Relaxed crystal structures

Ga2Ge2O7 (C2/c), relaxed in r2SCAN+rVV10:
{"group": "C2/c", "cell": {"a": 7.146, "b": 7.973, "c": 9.837, "beta": 111.44}, "sites": [["Ga", "8f", 0.1811, 0.0717, 0.48], ["Ge", "8f", 0.2456, 0.2487, 0.7961], ["O", "4e", 0, 0.6798, 0.25], ["O", "8f", 0.1051, 0.0796, 0.1104], ["O", "8f", 0.2066, 0.2714, 0.3673], ["O", "8f", 0.1876, 0.4241, 0.0933]]}

Al2Sn2O7 (C2/c), relaxed in r2SCAN+rVV10:
{"group": "C2/c", "cell": {"a": 7.778, "b": 7.204, "c": 10.391, "beta": 105.39}, "sites": [["Al", "8f", 0.1459, 0.0876, 0.4691], ["Sn", "8f", 0.239, 0.2834, 0.7741], ["O", "4e", 0, 0.6274, 0.25], ["O", "8f", 0.0938, 0.1238, 0.0588], ["O", "8f", 0.1965, 0.3121, 0.3879], ["O", "8f", 0.2913, 0.4784, 0.1668]]}

Zn2As2O7 (C2/c), relaxed in r2SCAN+rVV10:
{"group": "C2/c", "cell": {"a": 6.907, "b": 8.369, "c": 10.022, "beta": 113.72}, "sites": [["Zn", "8f", 0.2093, 0.0625, 0.4872], ["As", "8f", 0.2613, 0.2528, 0.7965], ["O", "4e", 0, 0.6903, 0.25], ["O", "8f", 0.1148, 0.0817, 0.115], ["O", "8f", 0.2152, 0.2621, 0.3635], ["O", "8f", 0.1649, 0.4081, 0.0988]]}
